Relaxed structures from a DFT study of the bcc W(110) / 45.8 O atoms per nm² / bcc W(110) junction

They can include metastable forms and reference structures, such as a clean host or a free molecule. Learned potentials proposed many of the starting structures, and made any amorphous part.

The stack (O26W85), relaxed in r2SCAN under constraints:
111
Lattice="7.7624 0 0 2.5875 7.3185 0 0 0 42" pbc="T T F"
W 3.881 0 6.5
W 1.294 0.915 6.5
W 6.469 1.83 6.5
W 3.881 2.744 6.5
W 1.294 3.659 6.5
W 6.469 4.574 6.5
W 3.881 5.489 6.5
W 9.056 6.404 6.5
W 0 0 8.741
W 5.175 0.915 8.741
W 2.587 1.83 8.741
W 7.762 2.744 8.741
W 5.175 3.659 8.741
W 2.587 4.574 8.741
W 7.762 5.489 8.741
W 5.175 6.404 8.741
W 3.88 0.007 10.983
W 1.297 0.919 10.988
W 6.465 1.836 10.987
W 3.88 2.746 10.982
W 9.054 3.666 10.978
W 6.47 4.581 10.984
W 3.882 5.489 10.987
W 9.052 6.416 10.98
W 7.747 0.032 13.241
W 5.15 0.934 13.249
W 2.574 1.853 13.234
W 7.748 2.757 13.222
W 2.563 4.61 13.2
W 7.736 5.509 13.229
W 5.169 6.441 13.238
W 5.157 3.674 13.25
W 3.836 2.947 15.441
W 9.019 3.68 15.441
W 6.417 4.661 15.449
W 3.855 5.597 15.398
W 8.952 6.467 15.431
W 1.293 1.038 15.496
W 6.405 1.891 15.465
W 3.82 0.131 15.553
O 5.47 3.211 16.641
O 5.499 0.468 16.695
O 8.036 2.296 16.654
O 2.869 6.764 16.719
O 5.528 5.903 16.755
O 8.328 4.979 16.867
O 2.564 0.883 17.206
W 2.322 4.753 17.909
W 5.016 6.873 18.544
O 2.285 3.263 18.694
O 3.998 5.385 18.727
O 9.211 5.997 19.085
O 6.6 6.639 19.308
O 1.535 0.546 19.805
W 8.245 6.642 20.509
O 7.533 2.586 20.742
O 4.89 0.995 21.096
O 4.652 3.81 21.154
W 0.715 1.346 21.362
O 7.798 5.325 21.447
O 9.84 7.239 21.356
O 2.435 2.174 21.553
W 4.194 2.432 22.003
O 0.627 1.411 23.417
O 5.607 2.281 23.489
O 3.329 0.55 23.689
O 3.357 3.238 23.697
O 8.518 4.135 23.743
O 5.906 5.068 23.748
O 3.32 5.961 23.735
O 8.47 6.88 23.756
W 7.595 2.696 24.884
W 2.4 4.552 24.933
W 7.575 5.445 24.938
W 4.979 6.385 24.933
W 10.145 7.293 24.91
W 4.973 0.862 24.974
W 2.363 1.767 24.959
W 5.041 3.636 24.965
W 3.618 0.047 27.183
W 1.023 0.961 27.173
W 6.214 1.875 27.171
W 3.618 2.79 27.165
W 8.788 3.702 27.157
W 6.209 4.622 27.178
W 3.619 5.534 27.169
W 8.797 6.444 27.176
W 7.485 0.074 29.424
W 4.895 0.991 29.421
W 2.304 1.904 29.42
W 7.482 2.816 29.419
W 4.897 3.731 29.426
W 2.313 4.645 29.426
W 7.49 5.562 29.428
W 4.899 6.476 29.427
W 3.598 0.077 31.664
W 1.011 0.992 31.664
W 6.186 1.907 31.664
W 3.598 2.822 31.664
W 8.773 3.736 31.664
W 6.186 4.651 31.664
W 3.598 5.566 31.664
W 8.773 6.481 31.664
W 7.479 0.077 33.905
W 4.892 0.992 33.905
W 2.305 1.907 33.905
W 7.479 2.822 33.905
W 4.892 3.736 33.905
W 2.305 4.651 33.905
W 7.479 5.566 33.905
W 4.892 6.481 33.905

The stack (O26W85), relaxed in r2SCAN under constraints:
111
Lattice="7.7624 0 0 2.5875 7.3185 0 0 0 42" pbc="T T F"
W 3.881 0 6.5
W 1.294 0.915 6.5
W 6.469 1.83 6.5
W 3.881 2.744 6.5
W 1.294 3.659 6.5
W 6.469 4.574 6.5
W 3.881 5.489 6.5
W 9.056 6.404 6.5
W 0 0 8.741
W 5.175 0.915 8.741
W 2.587 1.83 8.741
W 7.762 2.744 8.741
W 5.175 3.659 8.741
W 2.587 4.574 8.741
W 7.762 5.489 8.741
W 5.175 6.404 8.741
W 3.88 0.007 10.983
W 1.297 0.92 10.988
W 6.464 1.836 10.987
W 3.88 2.746 10.982
W 9.054 3.666 10.978
W 6.47 4.582 10.984
W 3.882 5.489 10.987
W 9.052 6.416 10.98
W 7.747 0.032 13.24
W 5.15 0.934 13.249
W 2.573 1.853 13.235
W 7.747 2.757 13.222
W 2.563 4.61 13.2
W 7.736 5.509 13.229
W 5.169 6.441 13.238
W 5.157 3.674 13.25
W 3.836 2.948 15.441
W 9.019 3.68 15.442
W 6.418 4.661 15.448
W 3.855 5.596 15.398
W 8.953 6.467 15.431
W 1.292 1.038 15.495
W 6.405 1.891 15.465
W 3.82 0.131 15.552
O 5.47 3.211 16.64
O 5.498 0.469 16.695
O 8.035 2.296 16.653
O 2.87 6.765 16.72
O 5.527 5.901 16.754
O 8.326 4.98 16.866
O 2.564 0.884 17.202
W 2.318 4.754 17.914
W 5.012 6.873 18.541
O 2.273 3.265 18.699
O 3.996 5.382 18.729
O 9.203 6 19.083
O 6.594 6.652 19.31
O 1.522 0.544 19.794
W 8.242 6.644 20.517
O 7.533 2.57 20.794
O 4.903 0.982 21.129
O 4.653 3.793 21.187
W 0.726 1.317 21.376
O 7.782 5.326 21.448
O 9.848 7.212 21.363
O 2.447 2.137 21.559
W 4.195 2.42 22.045
O 0.629 1.367 23.426
O 5.645 2.272 23.54
O 3.293 0.567 23.705
O 3.329 3.27 23.702
O 3.261 5.998 23.74
O 8.433 4.168 23.758
O 5.842 5.103 23.762
O 8.397 6.916 23.755
W 1.556 0.157 24.881
W 6.72 1.062 24.888
W 6.764 3.787 24.938
W 9.348 5.618 24.94
W 6.742 6.549 24.948
W 1.547 2.868 24.959
W 4.197 4.748 24.991
W 4.146 1.966 25.053
W 5.519 0.045 27.178
W 2.913 0.949 27.202
W 8.098 1.867 27.171
W 5.522 2.791 27.2
W 2.92 3.708 27.193
W 8.101 4.619 27.177
W 5.515 5.541 27.191
W 2.922 6.461 27.169
W 1.648 0.022 29.436
W 6.83 0.937 29.436
W 4.242 1.85 29.441
W 1.65 2.765 29.436
W 6.826 3.68 29.437
W 4.235 4.597 29.44
W 9.412 5.51 29.435
W 6.828 6.425 29.442
W 5.534 0.015 31.678
W 2.947 0.93 31.678
W 8.122 1.844 31.678
W 5.534 2.759 31.678
W 2.947 3.674 31.678
W 8.122 4.589 31.678
W 5.534 5.504 31.678
W 2.947 6.419 31.678
W 1.653 0.015 33.919
W 6.828 0.93 33.919
W 4.241 1.844 33.919
W 1.653 2.759 33.919
W 6.828 3.674 33.919
W 4.241 4.589 33.919
W 9.416 5.504 33.919
W 6.828 6.419 33.919

The stack (O26W85), relaxed in r2SCAN under constraints:
111
Lattice="7.7624 0 0 2.5875 7.3185 0 0 0 42" pbc="T T F"
W 3.881 0 6.5
W 1.294 0.915 6.5
W 6.469 1.83 6.5
W 3.881 2.744 6.5
W 1.294 3.659 6.5
W 6.469 4.574 6.5
W 3.881 5.489 6.5
W 9.056 6.404 6.5
W 0 0 8.741
W 5.175 0.915 8.741
W 2.587 1.83 8.741
W 7.762 2.744 8.741
W 5.175 3.659 8.741
W 2.587 4.574 8.741
W 7.762 5.489 8.741
W 5.175 6.404 8.741
W 3.881 0.005 10.992
W 1.29 0.917 10.979
W 6.462 1.838 10.988
W 3.878 2.745 10.975
W 9.052 3.666 10.989
W 6.474 4.582 10.976
W 3.881 5.492 10.991
W 9.057 6.412 10.98
W 5.165 0.926 13.229
W 2.566 1.845 13.23
W 7.75 2.757 13.224
W 5.164 3.682 13.232
W 2.561 4.611 13.208
W 5.166 6.446 13.233
W 7.744 0.028 13.26
W 7.736 5.521 13.251
W 3.844 2.818 15.296
W 8.971 3.696 15.443
W 6.434 4.668 15.385
W 3.874 5.577 15.426
W 1.248 1.008 15.508
W 6.36 1.96 15.488
W 8.978 6.508 15.467
W 3.828 0.134 15.577
O 5.504 0.517 16.721
O 8.005 2.321 16.671
O 3.01 4.048 16.702
O 5.52 5.859 16.791
O 2.912 6.782 16.769
O 8.452 5.041 16.939
O 2.518 0.916 17.219
W 2.106 4.84 18.334
W 4.829 6.965 18.582
O 3.831 5.434 18.886
O 1.808 3.42 19.184
O 8.998 6.143 19.288
O 6.378 6.803 19.435
O 1.29 0.611 19.83
W 7.941 6.766 20.715
O 7.285 2.613 20.846
O 4.672 1.132 21.285
O 4.346 3.93 21.303
W 8.242 1.372 21.449
O 9.611 7.281 21.516
O 7.448 5.442 21.617
O 2.198 2.177 21.691
W 3.93 2.551 22.174
O 8.127 1.495 23.544
O 5.355 2.393 23.66
O 3.056 0.635 23.842
O 3.07 3.327 23.844
O 8.237 4.231 23.878
O 5.621 5.16 23.897
O 3.04 6.044 23.882
O 8.187 6.975 23.9
W 7.282 0.068 25.047
W 7.309 2.782 25.006
W 4.692 0.95 25.126
W 2.065 1.85 25.096
W 4.76 3.733 25.126
W 2.113 4.64 25.081
W 7.294 5.534 25.083
W 4.696 6.476 25.08
W 3.336 0.141 27.328
W 0.74 1.054 27.315
W 5.934 1.968 27.314
W 3.335 2.882 27.311
W 8.506 3.793 27.299
W 5.929 4.713 27.324
W 3.335 5.629 27.316
W 8.516 6.536 27.32
W 7.202 0.167 29.57
W 4.613 1.084 29.566
W 2.021 1.996 29.565
W 7.2 2.908 29.563
W 4.615 3.823 29.57
W 2.03 4.738 29.571
W 7.208 5.655 29.572
W 4.616 6.568 29.573
W 3.317 0.17 31.809
W 0.729 1.085 31.809
W 5.904 2 31.809
W 3.317 2.914 31.809
W 8.492 3.829 31.809
W 5.904 4.744 31.809
W 3.317 5.659 31.809
W 8.492 6.574 31.809
W 7.198 0.17 34.05
W 4.61 1.085 34.05
W 2.023 2 34.05
W 7.198 2.914 34.05
W 4.61 3.829 34.05
W 2.023 4.744 34.05
W 7.198 5.659 34.05
W 4.61 6.574 34.05

The stack (O26W84), relaxed in r2SCAN under constraints:
110
Lattice="7.7624 0 0 2.5875 7.3185 0 0 0 42" pbc="T T F"
W 3.881 0 6.5
W 1.294 0.915 6.5
W 6.469 1.83 6.5
W 3.881 2.744 6.5
W 1.294 3.659 6.5
W 6.469 4.574 6.5
W 3.881 5.489 6.5
W 9.056 6.404 6.5
W 0 0 8.741
W 5.175 0.915 8.741
W 2.587 1.83 8.741
W 7.762 2.744 8.741
W 5.175 3.659 8.741
W 2.587 4.574 8.741
W 7.762 5.489 8.741
W 5.175 6.404 8.741
W 3.878 0 10.985
W 1.288 0.917 10.983
W 6.462 1.836 10.98
W 3.873 2.747 10.977
W 9.046 3.664 10.98
W 6.461 4.58 10.978
W 3.877 5.492 10.984
W 9.055 6.409 10.983
W 7.745 0.031 13.233
W 5.156 0.951 13.227
W 2.571 1.863 13.227
W 7.74 2.779 13.234
W 5.154 3.693 13.245
W 2.576 4.601 13.229
W 7.744 5.521 13.245
W 5.151 6.438 13.243
W 8.948 6.496 15.434
W 3.807 0.125 15.461
W 1.224 1.035 15.473
W 6.404 1.91 15.49
W 3.782 2.847 15.475
W 8.976 3.756 15.468
W 6.369 4.661 15.486
W 3.775 5.606 15.498
O 8.026 5.071 16.624
O 5.478 0.478 16.655
O 2.881 1.381 16.724
O 8.049 2.35 16.67
O 5.453 3.24 16.662
O 2.862 4.166 16.668
O 5.486 5.997 16.772
O 3.287 7.002 16.989
W 4.534 6.696 18.536
O 8.935 6.222 18.911
O 4.034 5.187 19.055
O 6.233 6.854 19.19
O 1.088 0.552 19.674
W 7.911 6.624 20.222
O 7.165 2.551 20.807
O 4.65 1.068 20.971
O 7.543 5.2 21.065
O 4.294 3.802 21.24
W 8.104 1.264 21.325
O 9.49 7.214 21.308
O 2.106 2.042 21.485
W 3.866 2.344 21.951
O 8.047 1.334 23.364
O 5.237 2.189 23.453
O 2.961 0.451 23.643
O 2.967 3.126 23.662
O 8.136 4.046 23.685
O 5.533 4.97 23.703
O 2.946 5.867 23.688
O 8.098 6.786 23.701
W 7.222 2.605 24.834
W 4.598 0.761 24.927
W 1.99 1.672 24.909
W 4.659 3.541 24.921
W 2.022 4.457 24.881
W 7.2 5.354 24.883
W 4.606 6.291 24.884
W 9.772 7.197 24.862
W 0.648 0.865 27.124
W 5.839 1.782 27.123
W 3.243 2.695 27.118
W 8.412 3.608 27.105
W 5.834 4.527 27.128
W 3.242 5.44 27.12
W 8.422 6.35 27.125
W 5.83 7.271 27.135
W 4.52 0.896 29.372
W 1.928 1.81 29.371
W 7.107 2.721 29.37
W 4.522 3.636 29.377
W 1.937 4.551 29.376
W 7.116 5.468 29.378
W 4.524 6.381 29.379
W 9.698 7.298 29.375
W 0.636 0.897 31.615
W 5.811 1.812 31.615
W 3.223 2.727 31.615
W 8.398 3.642 31.615
W 5.811 4.557 31.615
W 3.223 5.472 31.615
W 8.398 6.386 31.615
W 5.811 7.301 31.615
W 4.517 0.897 33.856
W 1.93 1.812 33.856
W 7.105 2.727 33.856
W 4.517 3.642 33.856
W 1.93 4.557 33.856
W 7.105 5.472 33.856
W 4.517 6.386 33.856
W 9.692 7.301 33.856

The stack (O26W85), relaxed in r2SCAN under constraints:
111
Lattice="7.7624 0 0 2.5875 7.3185 0 0 0 42" pbc="T T F"
W 3.881 0 6.5
W 1.294 0.915 6.5
W 6.469 1.83 6.5
W 3.881 2.744 6.5
W 1.294 3.659 6.5
W 6.469 4.574 6.5
W 3.881 5.489 6.5
W 9.056 6.404 6.5
W 0 0 8.741
W 5.175 0.915 8.741
W 2.587 1.83 8.741
W 7.762 2.744 8.741
W 5.175 3.659 8.741
W 2.587 4.574 8.741
W 7.762 5.489 8.741
W 5.175 6.404 8.741
W 3.878 0.006 10.981
W 1.291 0.918 10.98
W 6.462 1.838 10.99
W 3.877 2.745 10.978
W 9.052 3.666 10.982
W 6.471 4.58 10.977
W 3.881 5.488 10.989
W 9.054 6.41 10.982
W 7.742 0.031 13.248
W 5.156 0.928 13.234
W 2.571 1.856 13.224
W 7.755 2.765 13.227
W 2.559 4.606 13.222
W 7.742 5.516 13.23
W 5.16 6.44 13.228
W 5.158 3.682 13.256
W 3.824 2.855 15.403
W 6.392 4.668 15.419
W 3.806 5.627 15.415
W 3.801 0.093 15.541
W 1.268 1.06 15.473
W 6.407 1.896 15.46
W 8.993 3.744 15.498
W 8.924 6.484 15.47
O 5.467 3.231 16.603
O 5.469 0.506 16.695
O 8.042 2.334 16.666
O 2.945 4.141 16.739
O 5.471 5.903 16.727
O 2.923 6.86 16.748
O 8.481 5.105 17.031
O 2.636 0.965 17.106
W 2.06 5.003 18.468
W 4.79 7.081 18.555
O 3.851 5.499 18.873
O 1.771 3.574 19.301
O 1.218 0.839 19.42
O 6.348 6.913 19.435
O 8.958 6.259 19.485
W 7.749 6.914 20.842
O 4.168 1.044 21.624
O 6.755 0.379 21.743
O 3.674 3.761 21.719
O 4.146 6.507 21.73
O 7.414 5.56 21.767
O 1.543 1.865 22.208
W 0.592 0.302 22.567
W 3.349 2.367 22.599
O 4.712 2.221 24.004
O 2.791 6.422 24.061
O 2.587 0.535 24.329
O 2.526 3.288 24.304
O 7.789 1.502 24.384
O 5.234 5.09 24.419
O 7.759 4.195 24.491
W 6.881 0.047 25.624
W 4.37 0.869 25.578
W 4.273 3.633 25.563
W 1.661 4.611 25.64
W 4.276 6.372 25.619
W 1.741 1.81 25.667
W 6.866 2.744 25.68
W 6.842 5.516 25.654
W 2.957 0.059 27.84
W 0.356 0.96 27.843
W 5.529 1.884 27.849
W 2.962 2.798 27.837
W 8.13 3.719 27.814
W 5.525 4.639 27.834
W 2.949 5.54 27.849
W 8.124 6.472 27.866
W 6.815 0.079 30.095
W 4.225 0.995 30.095
W 1.64 1.917 30.088
W 6.811 2.822 30.09
W 4.231 3.736 30.097
W 1.647 4.654 30.095
W 6.821 5.565 30.088
W 4.228 6.483 30.087
W 2.931 0.083 32.335
W 8.106 0.998 32.335
W 5.518 1.912 32.335
W 2.931 2.827 32.335
W 8.106 3.742 32.335
W 5.518 4.657 32.335
W 2.931 5.572 32.335
W 8.106 6.486 32.335
W 6.812 0.083 34.576
W 4.225 0.998 34.576
W 1.637 1.912 34.576
W 6.812 2.827 34.576
W 4.225 3.742 34.576
W 9.4 4.657 34.576
W 6.812 5.572 34.576
W 4.225 6.486 34.576

The stack (O26W85), relaxed in r2SCAN under constraints:
111
Lattice="7.7624 0 0 2.5875 7.3185 0 0 0 42" pbc="T T F"
W 3.881 0 6.5
W 1.294 0.915 6.5
W 6.469 1.83 6.5
W 3.881 2.744 6.5
W 1.294 3.659 6.5
W 6.469 4.574 6.5
W 3.881 5.489 6.5
W 9.056 6.404 6.5
W 0 0 8.741
W 5.175 0.915 8.741
W 2.587 1.83 8.741
W 7.762 2.744 8.741
W 5.175 3.659 8.741
W 2.587 4.574 8.741
W 7.762 5.489 8.741
W 5.175 6.404 8.741
W 3.878 0.004 10.983
W 1.292 0.917 10.981
W 6.462 1.836 10.992
W 3.878 2.745 10.978
W 9.051 3.666 10.98
W 6.471 4.581 10.977
W 3.882 5.487 10.991
W 9.055 6.41 10.983
W 7.743 0.028 13.249
W 5.158 0.927 13.236
W 2.572 1.858 13.217
W 7.754 2.766 13.224
W 2.561 4.604 13.22
W 7.742 5.515 13.232
W 5.159 6.439 13.23
W 5.161 3.681 13.254
W 3.827 2.862 15.403
W 6.386 4.672 15.425
W 3.79 5.616 15.411
W 3.821 0.118 15.52
W 1.276 1.067 15.459
W 6.408 1.901 15.459
W 8.98 3.746 15.486
W 8.928 6.48 15.478
O 5.464 3.231 16.607
O 5.479 0.503 16.706
O 8.045 2.33 16.668
O 2.918 4.119 16.773
O 5.483 5.889 16.809
O 2.982 6.876 16.774
O 8.461 5.083 17.039
O 2.621 0.98 17.083
W 4.765 6.947 18.381
W 1.984 4.877 18.494
O 3.689 5.514 18.928
O 1.053 0.827 19.296
O 1.734 3.425 19.397
O 8.838 6.158 19.428
O 6.193 6.916 19.459
O 6.939 3.177 19.821
W 7.998 2.001 20.462
W 7.725 7.112 20.709
O 6.756 0.799 21.105
O 4.072 1.245 21.5
O 3.688 3.973 21.598
O 7.557 5.873 21.816
O 1.421 2.314 21.853
W 3.259 2.59 22.453
O 4.656 2.573 23.852
O 2.481 0.916 24.142
O 2.397 3.526 24.079
O 5.058 5.416 24.185
O 2.448 6.337 24.217
O 7.671 7.219 24.235
O 7.635 4.426 24.251
W 6.7 0.323 25.44
W 4.177 1.231 25.423
W 4.198 3.959 25.374
W 9.326 4.863 25.395
W 6.711 5.783 25.406
W 4.121 6.753 25.376
W 1.57 2.134 25.475
W 6.834 3.002 25.475
W 2.815 3.104 27.631
W 7.978 4.019 27.642
W 5.383 4.942 27.633
W 2.809 5.842 27.632
W 7.988 6.762 27.637
W 2.808 0.356 27.655
W 7.986 1.265 27.686
W 5.4 2.196 27.657
W 6.676 0.382 29.9
W 4.085 1.299 29.892
W 1.498 2.217 29.899
W 6.668 3.129 29.899
W 4.088 4.045 29.898
W 9.266 4.956 29.895
W 6.68 5.87 29.901
W 4.094 6.783 29.902
W 2.789 0.387 32.141
W 7.964 1.302 32.141
W 5.377 2.217 32.141
W 2.789 3.131 32.141
W 7.964 4.046 32.141
W 5.377 4.961 32.141
W 2.789 5.876 32.141
W 7.964 6.791 32.141
W 6.67 0.387 34.381
W 4.083 1.302 34.381
W 1.496 2.217 34.381
W 6.67 3.131 34.381
W 4.083 4.046 34.381
W 9.258 4.961 34.381
W 6.67 5.876 34.381
W 4.083 6.791 34.381

The stack (O26W84), relaxed in r2SCAN under constraints:
110
Lattice="7.7624 0 0 2.5875 7.3185 0 0 0 42" pbc="T T F"
W 3.881 0 6.5
W 1.294 0.915 6.5
W 6.469 1.83 6.5
W 3.881 2.744 6.5
W 1.294 3.659 6.5
W 6.469 4.574 6.5
W 3.881 5.489 6.5
W 9.056 6.404 6.5
W 0 0 8.741
W 5.175 0.915 8.741
W 2.587 1.83 8.741
W 7.762 2.744 8.741
W 5.175 3.659 8.741
W 2.587 4.574 8.741
W 7.762 5.489 8.741
W 5.175 6.404 8.741
W 1.296 0.906 10.98
W 6.472 1.823 10.982
W 3.885 2.736 10.985
W 9.052 3.655 10.986
W 6.463 4.566 10.986
W 3.88 5.476 10.98
W 9.055 6.402 10.988
W 6.466 7.307 10.977
W 5.195 0.895 13.235
W 2.607 1.802 13.233
W 7.783 2.724 13.224
W 5.189 3.648 13.231
W 2.622 4.556 13.228
W 5.19 6.371 13.248
W 2.618 7.284 13.213
W 7.782 5.455 13.252
W 6.47 1.685 15.393
W 1.389 3.55 15.429
W 9.174 6.287 15.418
W 6.484 7.183 15.441
W 1.336 0.816 15.461
W 3.97 2.667 15.463
W 6.526 4.398 15.517
W 3.961 5.367 15.568
O 4.83 1.281 16.595
O 2.299 2.241 16.627
O 7.515 5.96 16.659
O 4.868 6.848 16.69
O 2.151 5.005 16.843
O 7.426 0.57 16.876
O 7.781 3.554 16.966
O 4.85 4.135 17.01
W 8.32 4.854 18.374
O 6.174 2.306 18.559
W 7.111 0.882 18.852
O 6.621 4.993 18.938
O 8.919 6.51 18.939
W 4.902 4.104 19.072
O 3.557 2.764 19.22
O 1.128 1.133 19.282
O 3.941 5.453 19.434
O 8.992 3.742 19.524
W 2.414 1.941 20.404
O 3.341 0.56 20.747
O 6.784 1.128 20.765
O 5.496 3.407 20.765
W 6.202 2.249 22.043
O 2.064 2.68 22.031
O 7.408 3.508 22.794
O 4.646 1.612 22.909
O 2.228 5.348 22.948
O 7.337 6.204 23.042
O 4.888 4.205 23.121
O 4.618 7.091 23.072
O 7.109 0.998 23.304
W 1.365 3.751 24.018
W 3.774 0.154 24.242
W 6.546 4.74 24.209
W 3.819 5.597 24.215
W 1.118 1.045 24.313
W 3.857 2.865 24.291
W 9 6.543 24.267
W 5.103 1.101 26.42
W 2.493 2.017 26.44
W 7.689 2.952 26.4
W 5.12 3.834 26.428
W 2.513 4.752 26.429
W 7.705 5.675 26.43
W 7.673 0.194 26.473
W 5.099 6.576 26.452
W 3.8 0.202 28.663
W 1.208 1.123 28.69
W 6.381 2.032 28.677
W 3.791 2.945 28.675
W 8.962 3.861 28.667
W 6.384 4.777 28.691
W 3.794 5.687 28.686
W 8.97 6.603 28.701
W 7.674 0.205 30.922
W 5.087 1.12 30.922
W 2.499 2.035 30.922
W 7.674 2.95 30.922
W 5.087 3.864 30.922
W 2.499 4.779 30.922
W 7.674 5.694 30.922
W 5.087 6.609 30.922
W 3.793 0.205 33.163
W 1.206 1.12 33.163
W 6.381 2.035 33.163
W 3.793 2.95 33.163
W 8.968 3.864 33.163
W 6.381 4.779 33.163
W 3.793 5.694 33.163
W 8.968 6.609 33.163

The stack (O26W85), relaxed in r2SCAN under constraints:
111
Lattice="7.7624 0 0 2.5875 7.3185 0 0 0 42" pbc="T T F"
W 3.881 0 6.5
W 1.294 0.915 6.5
W 6.469 1.83 6.5
W 3.881 2.744 6.5
W 1.294 3.659 6.5
W 6.469 4.574 6.5
W 3.881 5.489 6.5
W 9.056 6.404 6.5
W 0 0 8.741
W 5.175 0.915 8.741
W 2.587 1.83 8.741
W 7.762 2.744 8.741
W 5.175 3.659 8.741
W 2.587 4.574 8.741
W 7.762 5.489 8.741
W 5.175 6.404 8.741
W 3.878 0.006 10.981
W 1.291 0.918 10.98
W 6.462 1.837 10.99
W 3.877 2.745 10.978
W 9.052 3.665 10.981
W 6.471 4.58 10.977
W 3.881 5.488 10.989
W 9.054 6.41 10.982
W 7.743 0.032 13.249
W 5.156 0.929 13.233
W 2.571 1.856 13.224
W 7.755 2.765 13.227
W 2.56 4.606 13.222
W 7.741 5.516 13.229
W 5.159 6.44 13.227
W 5.158 3.682 13.256
W 3.823 2.854 15.404
W 6.391 4.667 15.419
W 3.806 5.627 15.414
W 3.802 0.092 15.541
W 1.27 1.061 15.474
W 6.408 1.896 15.46
W 8.994 3.744 15.499
W 8.923 6.483 15.468
O 5.467 3.231 16.602
O 5.47 0.506 16.693
O 8.042 2.334 16.666
O 2.945 4.143 16.737
O 5.472 5.903 16.729
O 2.919 6.86 16.743
O 8.484 5.106 17.033
O 2.641 0.964 17.109
W 2.055 5.015 18.471
W 4.797 7.085 18.56
O 3.847 5.501 18.866
O 1.774 3.579 19.293
O 1.215 0.843 19.406
O 8.945 6.258 19.488
O 6.348 6.929 19.46
W 7.736 6.865 20.888
O 3.649 3.618 21.737
O 7.408 5.46 21.735
O 4.087 6.382 21.681
O 6.758 0.271 21.763
O 4.139 0.904 21.768
O 1.503 1.723 22.203
W 0.589 0.138 22.624
W 3.271 2.272 22.669
O 2.658 6.237 24.019
O 4.594 2.114 24.171
O 2.305 3.236 24.255
O 2.188 0.481 24.363
O 7.352 1.44 24.381
O 7.366 4.231 24.496
O 4.834 5.093 24.453
W 3.083 4.778 25.542
W 5.672 1.014 25.626
W 0.404 0.127 25.7
W 3.111 1.974 25.696
W 8.31 2.917 25.651
W 5.698 3.827 25.683
W 8.155 5.683 25.722
W 5.628 6.533 25.695
W 4.401 0.107 27.917
W 1.818 1.011 27.897
W 6.993 1.912 27.861
W 4.412 2.848 27.873
W 1.838 3.754 27.863
W 7.01 4.668 27.874
W 4.398 5.585 27.865
W 9.574 6.495 27.897
W 0.54 0.07 30.13
W 5.713 0.992 30.131
W 3.123 1.91 30.135
W 8.302 2.822 30.124
W 5.714 3.729 30.126
W 3.126 4.646 30.13
W 8.308 5.56 30.139
W 5.719 6.473 30.13
W 4.425 0.07 32.374
W 1.837 0.985 32.374
W 7.012 1.9 32.374
W 4.425 2.815 32.374
W 1.837 3.73 32.374
W 7.012 4.644 32.374
W 4.425 5.559 32.374
W 9.6 6.474 32.374
W 0.543 0.07 34.615
W 5.718 0.985 34.615
W 3.131 1.9 34.615
W 8.306 2.815 34.615
W 5.718 3.73 34.615
W 3.131 4.644 34.615
W 8.306 5.559 34.615
W 5.718 6.474 34.615

The stack (O26W84), relaxed in r2SCAN under constraints:
110
Lattice="7.7624 0 0 2.5875 7.3185 0 0 0 42" pbc="T T F"
W 3.881 0 6.5
W 1.294 0.915 6.5
W 6.469 1.83 6.5
W 3.881 2.744 6.5
W 1.294 3.659 6.5
W 6.469 4.574 6.5
W 3.881 5.489 6.5
W 9.056 6.404 6.5
W 0 0 8.741
W 5.175 0.915 8.741
W 2.587 1.83 8.741
W 7.762 2.744 8.741
W 5.175 3.659 8.741
W 2.587 4.574 8.741
W 7.762 5.489 8.741
W 5.175 6.404 8.741
W 3.88 0.007 10.983
W 1.297 0.92 10.988
W 6.465 1.836 10.988
W 3.879 2.746 10.982
W 9.055 3.666 10.978
W 6.47 4.581 10.983
W 3.883 5.489 10.987
W 9.052 6.416 10.98
W 7.748 0.032 13.241
W 5.15 0.934 13.249
W 2.574 1.853 13.235
W 7.747 2.756 13.222
W 2.563 4.609 13.2
W 7.735 5.509 13.227
W 5.169 6.441 13.238
W 5.157 3.674 13.251
W 3.838 2.946 15.441
W 9.02 3.68 15.442
W 3.857 5.597 15.399
W 8.947 6.467 15.426
W 1.295 1.036 15.499
W 6.407 1.892 15.465
W 6.419 4.662 15.45
W 3.818 0.13 15.557
O 5.472 3.21 16.64
O 5.498 0.469 16.693
O 8.038 2.296 16.654
O 2.861 6.771 16.704
O 5.527 5.903 16.752
O 8.321 4.977 16.862
O 2.574 0.879 17.218
W 2.323 4.768 17.898
W 5.043 6.88 18.57
O 2.297 3.282 18.689
O 3.994 5.421 18.725
O 9.212 6.026 19.055
O 6.624 6.583 19.306
O 1.63 0.567 19.853
W 8.278 6.637 20.514
O 7.588 2.625 20.747
O 4.749 3.685 20.956
O 4.823 0.907 21.148
O 9.875 7.279 21.294
W 0.749 1.384 21.399
O 7.912 5.291 21.448
O 2.446 2.244 21.637
W 4.243 2.461 22
O 0.542 1.429 23.347
O 5.713 2.28 23.351
O 3.738 3.572 23.55
O 6.136 5.226 23.7
O 3.614 6.128 23.662
O 8.616 6.925 23.677
O 3.471 0.742 23.762
O 8.847 4.118 23.75
W 7.734 0.023 24.842
W 2.724 4.658 24.837
W 5.307 6.685 24.76
W 5.196 0.987 24.911
W 7.9 2.753 24.877
W 5.318 3.676 24.872
W 7.814 5.498 24.879
W 1.32 0.982 27.037
W 3.912 2.831 27.047
W 3.897 0.103 27.099
W 6.505 1.903 27.085
W 1.333 3.725 27.051
W 6.494 4.664 27.098
W 3.913 5.57 27.067
W 9.079 6.476 27.1
W 7.792 0.099 29.314
W 5.2 1.02 29.331
W 2.604 1.927 29.311
W 7.783 2.84 29.311
W 5.19 3.753 29.313
W 2.615 4.671 29.319
W 7.788 5.585 29.331
W 5.196 6.502 29.332
W 3.9 0.099 31.563
W 1.313 1.014 31.563
W 6.488 1.928 31.563
W 3.9 2.843 31.563
W 9.075 3.758 31.563
W 6.488 4.673 31.563
W 3.9 5.588 31.563
W 9.075 6.502 31.563
W 7.781 0.099 33.804
W 5.194 1.014 33.804
W 2.606 1.928 33.804
W 7.781 2.843 33.804
W 5.194 3.758 33.804
W 2.606 4.673 33.804
W 7.781 5.588 33.804
W 5.194 6.502 33.804
